Relaxed structures from a DFT study of the aqueous equilibrium [Fe(C2H6O7P2)(H2O)5]⁺ ⇌ [Fe(C2H6O7P2)(OH)(H2O)3] + H2O + H⁺; ligand, in any protonation state: 1-hydroxyethane-1,1-diphosphonate

They can include metastable forms and fragments. Learned potentials proposed many of the starting structures.

A dissolved species (2 C, 1 Fe, 14 H, 11 O and 2 P atoms, charge +1, sextet), relaxed in B3LYP-D4 in a continuum of water:
30
pbc="F F F"
Fe -0.11 -1.582 0.405
O -1.286 -0.027 0.542
P -0.754 1.373 0.938
O 0.076 1.368 2.179
O -1.999 2.338 1.139
C 0.123 2.054 -0.554
C 1 3.236 -0.144
O -0.88 2.521 -1.46
P 1.057 0.677 -1.377
O 1.291 -0.438 -0.332
O 2.458 1.323 -1.731
O 0.28 0.204 -2.567
H 1.446 3.691 -1.039
H 1.802 2.915 0.533
H 0.386 3.991 0.369
O -0.658 -2.08 -1.536
O 0.634 -1.243 2.324
O 1.048 -3.318 0.445
O -1.691 -2.742 1.124
H -2.485 2.543 0.318
H -1.142 1.795 -2.053
H 3.047 0.785 -2.291
H -1.6 -2.278 -1.672
H -0.425 -1.312 -2.131
H 0.176 -1.719 3.038
H 0.513 -0.267 2.504
H 1.222 -3.735 1.306
H 0.804 -4.032 -0.169
H -1.749 -3.673 0.849
H -2.586 -2.368 1.044

A dissolved species (2 C, 1 Fe, 14 H, 11 O and 2 P atoms, charge +1, sextet), relaxed in B3LYP-D4 in a continuum of water:
30
pbc="F F F"
Fe 0.282 -1.602 0.15
O 0.047 -0.365 -1.349
P -0.973 0.799 -1.294
O -2.343 0.371 -0.88
O -1.043 1.471 -2.732
C -0.237 2.115 -0.204
C -1.332 3.08 0.249
O 0.716 2.841 -0.985
P 0.658 1.294 1.198
O 0.049 -0.114 1.392
O 0.283 2.173 2.46
O 2.124 1.257 0.892
H -2.07 2.569 0.88
H -1.847 3.495 -0.631
H -0.883 3.906 0.818
O 0.615 -3.116 -1.255
O -1.764 -1.981 0.233
O 0.469 -3.058 1.634
O 2.338 -1.334 0.264
H -0.242 1.969 -2.984
H 1.586 2.409 -0.918
H 0.788 1.986 3.273
H 0.187 -3.007 -2.122
H 0.455 -4.034 -0.976
H -2.062 -2.758 -0.269
H -2.214 -1.183 -0.17
H 1.311 -3.543 1.686
H -0.241 -3.718 1.717
H 2.508 -0.37 0.463
H 2.835 -1.555 -0.541

A dissolved species (2 C, 1 Fe, 14 H, 11 O and 2 P atoms, charge +1, sextet), relaxed in B3LYP-D4 in a continuum of water:
30
pbc="F F F"
Fe 0.241 -1.634 0.028
O -0.026 -0.381 -1.444
P -1.026 0.8 -1.372
O -2.403 0.382 -0.973
O -1.074 1.5 -2.796
C -0.272 2.088 -0.257
C -1.363 3.039 0.236
O 0.666 2.835 -1.037
P 0.654 1.244 1.11
O 0.051 -0.165 1.305
O 0.314 2.109 2.391
O 2.112 1.212 0.764
H -2.088 2.51 0.868
H -1.894 3.471 -0.625
H -0.907 3.853 0.815
O 0.615 -3.253 -1.23
O -1.793 -2.053 -0.061
O 0.325 -2.951 1.658
O 2.308 -1.359 0.04
H -0.276 2.019 -3.013
H 1.54 2.408 -0.987
H 0.848 1.919 3.185
H -0.145 -3.827 -1.426
H 1.362 -3.842 -1.022
H -2.262 -1.222 -0.357
H -2.198 -2.334 0.777
H 0.746 -2.606 2.465
H 0.712 -3.828 1.496
H 2.477 -0.401 0.268
H 2.758 -1.532 -0.805

A dissolved species (2 C, 1 Fe, 14 H, 11 O and 2 P atoms, charge +1, sextet), relaxed in B3LYP-D4 in a continuum of water:
30
pbc="F F F"
Fe 0.11 0.245 -1.632
O -0.957 -0.795 -0.371
P -1.445 -0.198 0.971
O -2.129 1.123 0.834
O -2.454 -1.234 1.63
C 0.014 -0.125 2.116
C -0.278 0.838 3.27
O 0.292 -1.446 2.587
P 1.549 0.407 1.198
O 1.114 1.005 -0.155
O 2.254 -0.964 0.738
O 2.423 1.26 2.034
H -1.202 0.532 3.785
H 0.554 0.814 3.986
H -0.404 1.866 2.906
O -0.962 -0.673 -3.181
O 1.583 -1.205 -1.899
O -1.24 1.828 -1.565
O 1.086 1.363 -3.104
H -2.137 -2.153 1.703
H -0.304 -1.648 3.328
H 2.596 -1.531 1.452
H -1.397 -1.517 -2.966
H -0.511 -0.801 -4.033
H 2.001 -1.41 -1.031
H 1.282 -2.049 -2.278
H -1.731 1.749 -0.696
H -1.909 1.826 -2.27
H 0.57 2.016 -3.606
H 1.629 0.878 -3.75

A dissolved species (2 C, 1 Fe, 16 H, 12 O and 2 P atoms, charge +1, sextet), relaxed in B3LYP-D4 in a continuum of water:
33
pbc="F F F"
Fe 0.735 -0.575 -1.646
O -0.612 0.49 -0.811
P -1.8 0.597 0.163
O -2.998 1.285 -0.375
O -2.204 -0.869 0.653
C -1.12 1.454 1.669
C -2.181 1.474 2.771
O -0.82 2.807 1.336
P 0.41 0.578 2.223
O 0.237 -0.904 2.082
O 0.583 1.068 3.719
O 1.624 1.175 1.461
H -1.825 2.081 3.615
H -2.402 0.46 3.13
H -3.107 1.919 2.381
O 0.772 -2.101 -0.224
O 0.794 0.611 -3.385
O 2.007 -1.904 -2.733
O -0.81 -1.652 -2.658
O 2.17 0.339 -0.802
H -1.642 -1.738 -2.161
H 3.058 -0.044 -0.874
H 2.578 -2.472 -2.188
H 0.634 -1.722 0.691
H -0.592 -2.542 -2.982
H 1.663 0.973 -3.629
H 1.454 0.897 4.123
H 0.091 -2.782 -0.346
H -1.495 -1.286 1.19
H -0.09 2.847 0.697
H 0.421 0.221 -4.194
H 1.877 0.801 0.491
H 2.59 -1.487 -3.39

A dissolved species (2 C, 1 Fe, 14 H, 11 O and 2 P atoms, charge +1, sextet), relaxed in B3LYP-D4 in a continuum of water:
30
pbc="F F F"
Fe 1.068 0.448 -1.032
O -0.293 -2.783 -0.036
P -1.024 -2.117 1.076
O -0.577 -2.608 2.513
O -2.569 -2.419 1.158
C -0.862 -0.271 0.998
C -1.302 0.369 2.317
O 0.474 0.034 0.701
P -1.886 0.326 -0.452
O -0.843 0.432 -1.572
O -2.279 1.846 -0.159
O -3.082 -0.542 -0.67
H -1.19 1.46 2.246
H -2.353 0.135 2.541
H -0.674 0 3.14
O 0.997 2.576 -0.862
O 1.339 -1.523 -1.657
O 3.063 0.563 -0.375
O 1.726 0.907 -3.004
H 0.773 -2.101 -1.064
H 3.656 1.185 -0.829
H 2.274 0.255 -3.471
H 1.607 2.951 -0.203
H -3.05 -1.874 0.472
H -3.065 1.971 0.4
H 2.25 -1.852 -1.588
H 2.135 1.775 -3.158
H 0.379 -2.758 2.619
H 3.196 0.703 0.579
H 0.115 2.913 -0.628

A dissolved species (2 C, 1 Fe, 14 H, 11 O and 2 P atoms, charge +1, sextet), relaxed in B3LYP-D4 in a continuum of water:
30
pbc="F F F"
Fe 0.144 0.149 1.583
O 1.378 0.583 0.175
P 1.369 0.684 -1.366
O 1.693 2.01 -1.94
O 2.424 -0.389 -1.909
C -0.277 0.032 -1.928
C -0.463 0.242 -3.431
O -0.358 -1.365 -1.583
P -1.634 0.846 -0.975
O -1.41 0.455 0.504
O -2.975 0.119 -1.441
O -1.728 2.292 -1.276
H -1.427 -0.178 -3.75
H -0.438 1.31 -3.683
H 0.343 -0.267 -3.981
O 1.812 -0.177 2.815
O -1.013 -0.446 3.244
O 0.053 2.077 2.375
O 0.081 -1.874 1.048
H 2.395 -1.259 -1.471
H 0.126 -1.891 -2.241
H -3.047 -0.821 -1.197
H 1.712 -0.776 3.574
H 2.644 -0.419 2.373
H -0.86 0.015 4.086
H -1.018 -1.397 3.448
H -0.831 2.482 2.403
H 0.46 2.232 3.244
H 0.895 -2.37 1.236
H -0.05 -1.897 0.064

A dissolved species with 12 outer waters (2 C, 1 Fe, 38 H, 23 O and 2 P atoms, charge +1, sextet), relaxed in B3LYP-D4 in a continuum of water:
66
pbc="F F F"
Fe 0.055 -0.37 0.88
O -0.94 1.314 0.667
P -0.249 2.695 0.601
O 0.795 2.918 1.653
O -1.374 3.794 0.673
C 0.484 2.825 -1.093
C 1.328 4.093 -1.223
O -0.6 2.87 -2.037
P 1.443 1.265 -1.462
O 1.54 0.426 -0.164
O 2.866 1.689 -1.896
O 0.643 0.543 -2.527
H 1.721 4.176 -2.246
H 2.172 4.079 -0.521
H 0.707 4.975 -1.01
O -0.636 -1.199 -0.901
O 0.968 0.397 2.604
O 1.025 -2.118 1.358
O -1.638 -1.069 1.863
H -2.331 3.46 0.612
H -0.572 2.038 -2.552
H 3.48 0.965 -2.439
H -1.64 -1.29 -0.968
H -0.308 -0.653 -1.662
H 0.446 0.192 3.419
H 0.989 1.383 2.487
H 0.997 -2.414 2.32
H 0.76 -2.89 0.794
H -1.876 -2.017 1.652
H -2.451 -0.532 1.645
O -0.006 -3.865 -0.403
H 0.426 -4.53 -0.96
H -0.167 -3.079 -0.966
O -3.387 3.145 -2.192
H -2.409 3.099 -2.099
H -3.621 2.397 -2.762
O 5.229 -1.678 -1.374
H 4.673 -1.52 -0.567
H 5.061 -2.599 -1.624
O -3.792 2.873 0.418
H -3.815 2.945 -0.577
H -4.505 3.441 0.751
O 4.212 0.065 -3.163
H 3.507 -0.418 -3.669
H 4.598 -0.603 -2.531
O -2.324 -3.511 1.031
H -2.651 -4.215 1.611
H -1.536 -3.874 0.565
O -3.228 -1.612 -0.898
H -3.567 -0.915 -0.291
H -3.153 -2.399 -0.321
O 2.001 -0.984 -4.355
H 1.837 -1.921 -4.173
H 1.435 -0.491 -3.713
O -0.673 -0.685 4.449
H -1.19 -0.345 5.195
H -1.298 -0.826 3.706
O -3.863 0.22 1.109
H -4.675 0.053 1.609
H -3.864 1.186 0.895
O 0.903 -2.867 3.879
H 1.769 -2.827 4.314
H 0.376 -2.137 4.279
O 3.71 -1.014 0.784
H 3.087 -0.353 0.413
H 3.096 -1.7 1.101

A dissolved species with 12 outer waters (2 C, 1 Fe, 40 H, 24 O and 2 P atoms, charge +1, sextet), relaxed in B3LYP-D4 in a continuum of water:
69
pbc="F F F"
Fe -0.041 -0.968 -1.069
O -1.087 0.237 -0.063
P -2.186 0.638 0.929
O -3.19 1.579 0.338
O -2.935 -0.666 1.449
C -1.281 1.313 2.388
C -2.273 1.654 3.501
O -0.611 2.513 2.024
P -0.048 0.018 2.948
O -0.668 -1.348 2.729
O 0.139 0.226 4.508
O 1.265 0.275 2.238
H -1.739 2.149 4.324
H -2.761 0.752 3.894
H -3.046 2.338 3.121
O -0.306 -2.496 0.314
O 0.398 0.579 -2.373
O 0.957 -2.248 -2.386
O -1.758 -1.536 -2.133
O 1.706 -0.645 -0.116
H -2.494 -0.855 -2.14
H 2.478 -0.173 -0.537
H 1.313 -3.051 -1.924
H -0.394 -2.131 1.24
H -1.602 -1.799 -3.054
H 1.161 0.401 -2.976
H 0.673 1.046 4.769
H -1.13 -3.045 0.12
H -2.302 -1.209 1.987
H -0.077 2.407 1.202
H -0.358 0.996 -2.882
H 1.571 -0.267 0.813
H 1.709 -1.784 -2.829
O 1.438 -4.348 -0.783
H 2.291 -4.624 -0.413
H 1 -3.799 -0.097
O 3.301 2.98 0.128
H 2.348 3.073 -0.099
H 3.292 2.743 1.084
O -1.685 1.785 -3.457
H -2.48 1.276 -3.167
H -1.781 1.927 -4.411
O 0.618 2.776 -0.456
H -0.224 3.209 -0.741
H 0.666 1.984 -1.026
O 3.796 0.658 -1.146
H 3.683 1.548 -0.705
H 4.64 0.305 -0.825
O -0.773 -5.903 -1.466
H 0.087 -5.46 -1.284
H -0.796 -6.024 -2.427
O -1.9 3.569 -1.255
H -2.396 2.952 -0.675
H -1.856 3.098 -2.113
O -2.374 -3.883 -0.504
H -2.489 -3.243 -1.23
H -1.888 -4.644 -0.909
O -3.613 0.377 -2.145
H -3.63 0.85 -1.278
H -4.533 0.175 -2.373
O 1.52 2.377 5.1
H 2.172 2.415 4.358
H 2.051 2.293 5.906
O 2.667 -0.376 -3.42
H 3.127 -0.257 -4.265
H 3.232 0.034 -2.723
O 3.074 2.145 2.812
H 2.434 1.413 2.594
H 3.899 1.697 3.054
